Relaxed structures from a DFT study of interstitial Li at the threading screw (c-type) dislocation in GaN (P63mc)

They can include metastable forms and reference structures, such as a clean host or a free molecule. Learned potentials proposed many of the starting structures, and made any amorphous part.

The defect in the dipole's cell (Ga336LiN336, charge +1), relaxed in r2SCAN:
673
Lattice="17.5781 -19.2567 2.5678 20.6375 19.2567 -2.5087 0 0 10.3674" pbc="T T T"
N 16.969 10.527 -1.35
N 15.38 13.292 -1.412
N 23.316 10.561 -1.301
N 24.893 13.332 -1.292
N 20.144 10.546 -1.248
N 18.549 13.305 -1.202
N 21.72 13.323 -1.167
N 20.109 16.085 -0.96
N 23.285 16.096 -0.996
Ga 13.751 8.689 -0.928
Ga 26.519 8.736 -0.874
Ga 15.346 11.441 -0.816
Ga 15.346 5.943 -0.664
Ga 24.925 5.985 -0.659
Ga 16.943 8.694 -0.692
Ga 23.33 8.727 -0.661
Ga 24.922 11.482 -0.729
Ga 20.137 8.711 -0.599
Ga 18.538 11.449 -0.628
Ga 21.73 11.469 -0.6
Ga 16.934 14.194 -0.591
Ga 18.544 5.958 -0.511
Ga 21.735 5.975 -0.506
Ga 20.125 14.21 -0.471
Ga 23.317 14.224 -0.513
N 4.243 3.239 -0.253
Ga 16.956 3.21 -0.328
Ga 20.148 3.222 -0.274
Ga 23.332 3.241 -0.332
Ga 18.51 16.955 -0.262
Ga 21.698 16.965 -0.233
Ga 12.196 0.463 0.017
Ga 15.386 0.467 -0.009
Ga 18.57 0.47 0.006
Ga 21.74 0.481 0.019
Ga 24.882 0.511 0.002
N 32.801 3.253 0.023
N 7.492 3.226 0.055
N 9.259 0.387 0.232
Ga 2.631 2.287 0.229
Ga 5.825 2.285 0.35
Ga 23.384 -2.267 0.383
Ga 34.481 2.279 0.427
N 28.247 -3.18 0.476
Ga 13.826 -2.278 0.482
N 9.052 5.943 0.496
N 31.232 5.99 0.524
Ga 26.561 -2.249 0.61
N 29.51 3.313 0.729
N 10.621 8.695 0.686
Ga 24.979 -5.026 0.778
N 8.944 -3.138 0.776
N 10.738 3.208 0.802
N 29.653 8.749 0.757
N 7.427 -5.917 0.923
Ga 12.244 -5.011 0.912
Ga 10.632 -2.236 0.937
Ga 9.049 2.382 0.868
Ga 7.394 5.027 0.868
Ga 32.918 5.127 0.897
Ga 31.252 2.832 1.05
N 12.223 5.937 0.964
N 28.022 6.019 0.955
N 13.794 8.687 1.028
Ga 26.568 -7.795 1.072
N 31.372 -3.166 1.111
Ga 8.987 7.771 1.143
N 26.473 8.754 1.081
N 15.392 11.431 1.137
Ga 10.65 -7.754 1.151
Ga 28.15 -5.015 1.174
N 24.894 11.506 1.226
N 5.807 -3.159 1.313
N 15.374 5.913 1.292
N 24.897 5.963 1.296
N 16.966 8.679 1.262
N 23.312 8.724 1.293
N 18.556 11.455 1.324
Ga 29.74 -7.803 1.431
Ga 9.06 -4.974 1.366
N 13.801 3.132 1.433
N 26.491 3.187 1.37
Ga 10.583 5.018 1.385
Ga 29.647 5.148 1.384
N 18.554 5.928 1.444
N 21.731 5.946 1.448
N 20.14 8.702 1.353
N 21.724 11.481 1.353
N 16.98 14.212 1.36
N 23.304 14.257 1.441
Ga 7.474 -7.758 1.507
N 34.515 -3.178 1.495
Ga 29.738 -2.195 1.519
Ga 12.165 7.778 1.527
N 20.137 14.236 1.482
N 16.975 3.161 1.628
N 23.334 3.185 1.625
Ga 28.096 7.851 1.572
Ga 13.757 10.524 1.632
Ga 31.324 -5.046 1.655
N 7.156 -0.368 1.659
N 28.26 0.39 1.723
N 20.156 3.177 1.681
Ga 26.515 10.587 1.726
N 18.548 16.996 1.691
N 21.709 17.004 1.721
Ga 5.872 -5.024 1.785
N 1.008 -0.406 1.846
N 4.154 -0.388 1.801
N 32.852 -0.369 1.84
Ga 26.509 5.068 1.849
Ga 15.348 7.774 1.831
Ga 15.37 13.243 1.819
Ga 7.392 -2.248 1.886
N 36.044 -0.402 1.899
N 15.415 0.393 1.947
Ga 28.095 2.308 1.913
Ga 13.752 5.022 1.862
Ga 24.924 7.82 1.862
Ga 16.952 10.517 1.88
Ga 23.331 10.564 1.929
Ga 24.924 13.327 1.937
N 29.559 -0.246 2.048
N 12.249 0.287 1.973
N 18.591 0.417 1.962
N 21.778 0.425 1.976
N 24.978 0.419 1.965
Ga 12.23 2.217 2.05
Ga 18.545 7.785 1.992
Ga 21.737 7.803 2.004
Ga 20.142 10.541 1.982
Ga 18.547 13.274 2.025
Ga 32.895 -2.311 2.136
Ga 16.951 5.037 2.094
Ga 23.331 5.061 2.096
Ga 21.732 13.302 2.062
Ga 4.243 -2.277 2.183
N 2.614 2.352 2.185
Ga 20.144 5.048 2.165
Ga 23.319 16.06 2.231
N 15.389 -16.022 2.318
N 18.603 -16.022 2.251
N 17.019 -2.335 2.279
N 20.212 -2.325 2.262
N 23.416 -2.323 2.342
Ga 8.801 0.343 2.306
Ga 15.382 2.286 2.314
Ga 24.93 2.315 2.301
N 5.801 2.38 2.298
Ga 20.127 16.039 2.267
N 13.837 -2.359 2.434
Ga 18.564 2.298 2.397
Ga 21.75 2.307 2.402
N 34.434 2.36 2.371
N 17.006 -13.282 2.508
N 20.212 -13.284 2.51
N 18.618 -5.067 2.485
N 21.815 -5.063 2.532
N 18.613 -10.544 2.608
N 17.018 -7.804 2.633
N 20.217 -7.805 2.616
N 15.422 -5.075 2.587
N 26.648 -2.344 2.589
Ga 2.594 0.462 2.584
Ga 5.711 0.474 2.58
Ga 31.341 0.577 2.628
N 13.816 -13.257 2.667
N 23.425 -13.293 2.687
N 15.416 -10.534 2.692
N 21.817 -10.547 2.681
N 25.012 -5.055 2.733
Ga 17.006 -0.452 2.7
Ga 20.183 -0.445 2.705
Ga 23.369 -0.435 2.736
Ga 34.465 0.437 2.674
Ga 37.644 0.451 2.659
Ga 17.019 -16.977 2.804
N 13.817 -7.805 2.803
N 23.416 -7.804 2.751
Ga 13.845 -0.457 2.752
Ga 26.566 -0.439 2.756
N 8.963 2.268 2.824
N 7.421 5.056 2.821
N 32.863 5.102 2.848
N 25.017 -10.558 2.91
N 12.206 -10.521 2.927
N 12.233 -5.084 2.864
N 10.677 -2.419 2.897
N 31.24 2.5 2.86
N 26.603 -7.808 3.027
Ga 18.618 -3.197 2.979
Ga 21.804 -3.191 3.014
Ga 4.202 3.212 2.973
Ga 15.437 -14.214 3.142
Ga 18.614 -14.219 3.062
Ga 21.795 -14.222 3.145
N 10.61 -7.76 3.108
N 28.203 -5.074 3.13
Ga 15.445 -3.203 3.068
Ga 10.715 -0.531 3.104
N 9.031 7.759 3.1
Ga 17.026 -11.46 3.244
Ga 20.207 -11.464 3.24
Ga 17.032 -5.951 3.206
Ga 20.212 -5.949 3.181
Ga 24.999 -3.175 3.185
Ga 15.44 -8.699 3.349
Ga 18.62 -8.706 3.258
Ga 21.8 -8.708 3.32
Ga 23.392 -5.947 3.306
N 9.008 -4.984 3.327
Ga 7.377 3.177 3.267
Ga 32.945 3.244 3.345
N 10.628 4.965 3.346
N 29.624 5.073 3.333
Ga 23.386 -11.472 3.398
Ga 13.846 -11.426 3.405
N 29.787 -7.811 3.387
Ga 13.856 -5.96 3.388
Ga 12.302 -3.232 3.366
Ga 24.975 -8.719 3.531
N 7.43 -7.743 3.464
N 29.927 -2.474 3.463
N 12.206 7.744 3.485
N 28.066 7.817 3.528
Ga 12.243 -8.68 3.582
Ga 26.557 -5.963 3.594
N 31.416 -5.097 3.605
N 13.793 10.515 3.588
Ga 10.654 -11.421 3.71
Ga 10.656 -5.918 3.732
N 5.841 -4.974 3.743
Ga 28.19 -3.245 3.687
Ga 8.98 5.919 3.72
Ga 31.288 5.981 3.739
N 26.486 10.576 3.681
N 7.425 -2.168 3.845
N 13.799 4.98 3.819
N 26.466 5.052 3.803
N 15.381 7.755 3.786
N 24.898 7.808 3.816
N 16.972 10.523 3.833
N 15.385 13.281 3.77
Ga 9.062 -8.67 3.915
Ga 28.151 -8.725 3.858
N 27.973 2.281 3.854
N 18.558 7.772 3.945
Ga 10.573 8.687 3.914
N 20.146 10.543 3.934
N 23.315 10.564 3.883
N 24.893 13.335 3.892
Ga 29.749 -5.983 4.014
Ga 9.078 -3.156 3.98
N 12.243 2.174 3.994
Ga 10.566 3.134 3.996
Ga 29.608 3.264 3.99
N 16.971 5.007 4.048
N 23.31 5.039 4.049
N 21.731 7.791 3.957
Ga 29.7 8.744 3.986
N 18.557 13.295 3.978
N 21.722 13.323 4.017
N 32.995 -2.285 4.069
N 4.249 -2.23 4.139
Ga 29.738 -0.691 4.117
N 20.145 5.024 4.118
Ga 7.476 -5.916 4.151
Ga 12.155 5.923 4.192
Ga 28.091 6.005 4.204
N 20.114 16.082 4.224
N 23.287 16.096 4.187
N 15.386 2.245 4.268
N 24.879 2.284 4.253
Ga 13.751 8.686 4.256
Ga 26.513 8.746 4.314
Ga 31.39 -3.32 4.366
N 18.563 2.263 4.351
N 21.732 2.274 4.355
Ga 15.348 11.434 4.368
Ga 5.892 -3.169 4.538
N 2.638 0.502 4.537
N 5.843 0.535 4.513
Ga 15.346 5.942 4.519
Ga 24.915 5.995 4.527
Ga 16.944 8.692 4.492
Ga 23.327 8.731 4.524
Ga 24.921 11.485 4.456
N 31.332 0.41 4.617
N 34.504 0.49 4.624
N 37.668 0.493 4.614
Ga 26.494 3.263 4.605
Ga 20.137 8.71 4.584
Ga 18.541 11.444 4.554
Ga 21.73 11.469 4.584
Ga 16.943 14.178 4.588
Ga 34.534 -3.251 4.717
N 13.777 -0.506 4.708
N 16.979 -0.49 4.654
N 20.161 -0.482 4.658
N 23.316 -0.48 4.688
N 26.396 -0.486 4.71
Ga 13.745 3.196 4.656
Ga 18.543 5.958 4.673
Ga 21.732 5.976 4.678
Ga 20.126 14.207 4.713
Ga 23.318 14.225 4.671
N 17.001 -16.915 4.759
N 18.602 -3.224 4.933
Ga 7.503 -0.4 4.898
Ga 28.002 0.501 4.924
N 4.247 3.24 4.93
Ga 16.955 3.209 4.855
Ga 20.144 3.222 4.91
Ga 23.322 3.243 4.854
Ga 18.513 16.944 4.925
N 18.604 -14.173 5.016
N 15.394 -3.227 5.024
N 21.806 -3.224 4.97
Ga 32.912 -0.531 5.024
Ga 4.254 -0.448 5.035
Ga 21.7 16.964 4.95
N 15.408 -14.172 5.093
N 21.8 -14.168 5.098
N 20.213 -5.963 5.135
N 25.013 -3.225 5.144
Ga 1.055 -0.462 5.075
Ga 36.088 -0.482 5.133
N 10.462 -0.403 5.085
N 17.009 -11.436 5.197
N 20.209 -11.438 5.193
N 18.612 -8.699 5.211
N 17.008 -5.96 5.16
Ga 12.196 0.463 5.201
Ga 15.385 0.467 5.175
Ga 18.569 0.47 5.19
Ga 21.737 0.481 5.203
Ga 24.877 0.509 5.187
N 7.493 3.226 5.238
N 15.409 -8.692 5.302
N 21.815 -8.706 5.274
N 13.797 -5.953 5.345
N 23.418 -5.969 5.262
N 12.166 -3.199 5.329
N 32.85 3.232 5.278
N 23.41 -11.454 5.352
N 13.811 -11.421 5.356
N 9.26 0.388 5.416
Ga 2.636 2.287 5.413
Ga 15.433 -16.052 5.544
Ga 18.606 -16.048 5.479
N 12.201 -8.687 5.538
N 25.013 -8.727 5.487
Ga 17.009 -2.28 5.508
Ga 20.196 -2.278 5.49
Ga 5.828 2.285 5.534
N 26.612 -5.975 5.552
N 28.231 -3.205 5.643
Ga 23.38 -2.268 5.567
Ga 34.5 2.248 5.583
Ga 17.024 -13.292 5.74
Ga 20.199 -13.294 5.739
N 10.611 -11.441 5.663
N 10.59 -5.924 5.691
Ga 18.615 -5.03 5.715
Ga 13.825 -2.278 5.666
N 9.052 5.941 5.679
N 31.234 5.98 5.693
Ga 18.615 -10.537 5.839
N 28.197 -8.739 5.815
Ga 20.209 -7.784 5.846
Ga 15.429 -5.029 5.817
Ga 21.799 -5.03 5.761
Ga 26.555 -2.255 5.795
Ga 13.86 -13.266 5.904
Ga 23.379 -13.305 5.914
Ga 15.438 -10.526 5.924
Ga 21.797 -10.544 5.911
N 9.02 -8.684 5.871
Ga 17.026 -7.779 5.865
Ga 31.3 2.212 5.87
N 29.641 3.192 5.925
N 10.62 8.689 5.869
N 29.659 8.74 5.941
Ga 13.838 -7.775 6.034
Ga 23.391 -7.791 5.979
N 29.79 -5.972 5.97
Ga 24.977 -5.029 5.961
N 8.944 -3.137 5.96
N 10.739 3.207 5.986
Ga 32.89 5.074 6.043
Ga 24.979 -10.562 6.138
N 7.428 -5.915 6.107
Ga 12.244 -5.011 6.096
Ga 10.632 -2.236 6.121
Ga 9.05 2.382 6.052
Ga 7.394 5.026 6.052
N 12.223 5.935 6.148
Ga 12.245 -10.52 6.157
N 28.082 5.961 6.157
N 13.795 8.682 6.212
Ga 10.651 -7.753 6.336
Ga 26.564 -7.801 6.254
N 31.382 -3.196 6.293
Ga 8.985 7.769 6.326
N 26.49 8.733 6.268
N 15.395 11.417 6.321
Ga 28.14 -5.036 6.354
N 16.969 8.674 6.446
N 24.9 11.499 6.411
N 5.808 -3.158 6.497
N 15.375 5.911 6.476
N 24.913 5.952 6.481
N 20.145 8.696 6.537
N 23.319 8.719 6.478
N 18.562 11.443 6.507
N 21.728 11.479 6.537
N 16.992 14.177 6.541
Ga 29.739 -7.809 6.615
Ga 9.061 -4.973 6.55
N 13.802 3.131 6.617
N 26.516 3.166 6.561
Ga 10.584 5.017 6.568
Ga 29.728 5.026 6.552
N 18.557 5.925 6.628
N 21.737 5.943 6.633
N 23.306 14.256 6.625
Ga 7.474 -7.756 6.691
N 34.538 -3.204 6.668
Ga 29.7 -2.289 6.675
Ga 12.164 7.775 6.711
N 20.137 14.236 6.667
Ga 31.327 -5.066 6.843
N 7.157 -0.367 6.843
N 16.976 3.16 6.812
N 23.341 3.181 6.81
Ga 28.118 7.813 6.752
Ga 13.757 10.519 6.816
N 28.224 0.346 6.891
N 20.159 3.175 6.866
Ga 26.522 10.574 6.909
N 18.535 16.995 6.881
N 21.705 17.005 6.905
Ga 5.872 -5.023 6.969
N 1.015 -0.408 7.031
N 4.157 -0.388 6.985
N 32.911 -0.439 6.974
Ga 13.753 5.02 7.046
Ga 26.533 5.052 7.029
Ga 15.349 7.771 7.015
Ga 24.932 7.811 7.045
Ga 15.372 13.229 7.002
Ga 7.393 -2.248 7.07
N 36.06 -0.414 7.096
N 15.414 0.392 7.13
N 18.591 0.417 7.146
N 24.977 0.41 7.15
Ga 28.14 2.277 7.072
Ga 16.955 10.511 7.064
Ga 23.335 10.56 7.113
Ga 24.926 13.324 7.12
N 29.486 -0.355 7.2
N 12.249 0.286 7.157
N 21.777 0.424 7.16
Ga 12.23 2.216 7.234
Ga 18.548 7.782 7.177
Ga 21.742 7.8 7.188
Ga 20.147 10.534 7.167
Ga 18.556 13.259 7.211
Ga 21.734 13.302 7.246
Ga 32.916 -2.353 7.285
Ga 16.952 5.036 7.278
Ga 20.148 5.047 7.349
Ga 23.34 5.057 7.28
N 18.612 -16.02 7.434
Ga 4.244 -2.276 7.367
N 20.21 -2.326 7.446
N 2.619 2.352 7.369
Ga 23.316 16.06 7.415
N 15.409 -16.02 7.498
N 17.018 -2.336 7.462
N 23.411 -2.325 7.526
Ga 8.802 0.343 7.491
Ga 15.382 2.285 7.498
Ga 24.941 2.308 7.484
N 34.473 2.338 7.544
N 5.803 2.38 7.483
Ga 20.123 16.042 7.452
N 13.837 -2.36 7.618
Ga 18.566 2.298 7.581
Ga 21.754 2.306 7.586
N 17.006 -13.282 7.694
N 20.213 -13.283 7.694
N 18.616 -5.068 7.669
N 21.812 -5.064 7.715
Ga 31.304 0.346 7.718
N 18.612 -10.544 7.792
N 17.016 -7.805 7.817
N 20.215 -7.806 7.799
N 15.421 -5.076 7.771
N 26.638 -2.355 7.773
Ga 34.464 0.414 7.847
Ga 37.651 0.449 7.844
Ga 2.596 0.462 7.769
Ga 5.712 0.475 7.765
N 13.81 -13.267 7.855
N 23.425 -13.294 7.871
N 15.412 -10.538 7.877
N 21.816 -10.548 7.865
N 23.413 -7.807 7.934
N 25.006 -5.062 7.916
Ga 13.845 -0.457 7.936
Ga 17.006 -0.452 7.884
Ga 20.183 -0.446 7.888
Ga 23.368 -0.437 7.919
Ga 26.564 -0.447 7.947
N 31.33 2.301 7.928
Ga 17.029 -16.976 7.985
N 13.815 -7.807 7.987
N 12.232 -5.085 8.048
N 8.964 2.268 8.008
N 7.422 5.057 8.005
N 32.86 5.143 8.006
N 25.015 -10.562 8.093
N 12.204 -10.526 8.113
N 10.677 -2.42 8.082
Ga 18.615 -14.219 8.245
N 26.596 -7.822 8.209
Ga 18.617 -3.198 8.162
Ga 21.801 -3.192 8.198
Ga 4.205 3.212 8.157
Ga 15.433 -14.219 8.322
Ga 21.796 -14.222 8.328
N 10.61 -7.762 8.293
N 28.182 -5.111 8.311
Ga 15.445 -3.204 8.252
Ga 10.715 -0.532 8.288
Ga 32.929 3.295 8.303
N 9.032 7.761 8.284
Ga 17.025 -11.461 8.427
Ga 20.206 -11.464 8.423
Ga 18.618 -8.706 8.442
Ga 17.031 -5.952 8.39
Ga 20.21 -5.95 8.365
Ga 24.991 -3.181 8.368
Ga 15.438 -8.702 8.532
Ga 21.798 -8.709 8.504
Ga 23.387 -5.95 8.49
N 9.008 -4.985 8.511
Ga 12.302 -3.233 8.55
Ga 7.378 3.177 8.451
N 10.628 4.966 8.53
N 29.663 5.008 8.513
Ga 23.384 -11.474 8.582
Ga 13.841 -11.44 8.586
N 29.784 -7.824 8.57
N 7.433 -7.748 8.648
Ga 13.855 -5.962 8.572
N 29.885 -2.596 8.593
Ga 24.97 -8.726 8.716
N 12.206 7.745 8.669
N 28.076 7.796 8.707
Ga 12.242 -8.686 8.766
Ga 26.541 -5.982 8.782
N 31.414 -5.132 8.79
N 13.792 10.519 8.772
Ga 10.654 -11.444 8.89
Ga 10.655 -5.921 8.916
N 5.841 -4.975 8.927
Ga 28.154 -3.292 8.878
Ga 8.981 5.92 8.904
Ga 31.285 5.975 8.925
N 26.489 10.568 8.863
Ga 28.147 -8.732 9.042
N 7.424 -2.168 9.029
N 28.011 2.238 9.032
N 13.799 4.981 9.003
N 26.477 5.032 8.982
N 15.38 7.756 8.97
N 24.903 7.8 8.999
Ga 9.063 -8.679 9.098
Ga 29.678 3.174 9.129
N 18.558 7.774 9.129
N 21.732 7.791 9.141
Ga 10.574 8.69 9.098
Ga 29.741 -5.998 9.197
Ga 9.077 -3.157 9.164
N 33.015 -2.394 9.227
N 12.243 2.174 9.178
Ga 10.566 3.134 9.18
N 16.972 5.007 9.232
N 23.315 5.037 9.232
Ga 29.699 8.74 9.167
Ga 7.476 -5.92 9.334
N 4.247 -2.229 9.323
Ga 29.665 -0.834 9.253
N 20.147 5.024 9.301
N 24.893 2.282 9.434
Ga 12.156 5.925 9.375
Ga 28.107 5.975 9.364
Ga 31.37 -3.351 9.537
N 15.387 2.245 9.452
N 18.565 2.264 9.535
N 21.738 2.275 9.539
N 31.3 0.028 9.617
Li 32.281 1.524 9.584
Ga 5.891 -3.17 9.722
N 2.627 0.502 9.722
N 5.839 0.535 9.697
N 16.98 -0.489 9.838
N 20.163 -0.482 9.842
N 34.393 0.486 9.816
N 37.64 0.493 9.799
Ga 13.745 3.196 9.84
Ga 26.525 3.242 9.778
N 17.012 -16.917 9.943
Ga 34.548 -3.298 9.904
N 13.777 -0.506 9.892
N 23.319 -0.48 9.872
N 26.406 -0.481 9.906
N 18.603 -3.223 10.117
Ga 7.501 -0.4 10.082
Ga 28.039 0.475 10.122
N 18.606 -14.173 10.2
N 15.394 -3.227 10.208
N 21.808 -3.223 10.154
Ga 32.879 -0.711 10.235
Ga 4.248 -0.447 10.219
N 15.41 -14.178 10.279
N 21.801 -14.167 10.282
N 17.009 -5.959 10.344
N 20.214 -5.962 10.319
N 25.017 -3.224 10.329
Ga 1.039 -0.461 10.258
Ga 36.044 -0.47 10.31
N 10.461 -0.403 10.269
N 17.009 -11.436 10.381
N 20.21 -11.437 10.376
N 18.612 -8.699 10.395
N 23.42 -5.968 10.447
N 23.411 -11.452 10.536
N 13.814 -11.418 10.54
N 15.409 -8.69 10.486
N 21.816 -8.706 10.458
N 13.797 -5.953 10.528
N 12.166 -3.199 10.513
Ga 15.443 -16.058 10.726
Ga 18.611 -16.049 10.662
N 12.2 -8.688 10.722
N 25.015 -8.724 10.672
N 26.617 -5.968 10.741
Ga 17.01 -2.28 10.692
Ga 20.198 -2.278 10.674
N 10.609 -11.448 10.849
Ga 17.026 -13.293 10.921
Ga 20.201 -13.293 10.923
N 10.59 -5.925 10.875
Ga 18.615 -5.029 10.899
Ga 21.801 -5.03 10.945
Ga 18.616 -10.537 11.022
N 28.198 -8.737 10.999
Ga 17.027 -7.779 11.048
Ga 20.209 -7.784 11.03
Ga 15.429 -5.029 11.001
Ga 13.865 -13.263 11.077
Ga 23.38 -13.304 11.098
Ga 15.439 -10.524 11.106
Ga 21.798 -10.543 11.095
N 9.02 -8.688 11.054
Ga 13.837 -7.775 11.217
Ga 23.392 -7.79 11.164
N 29.791 -5.965 11.155
Ga 24.98 -10.56 11.322
Ga 12.244 -10.523 11.337
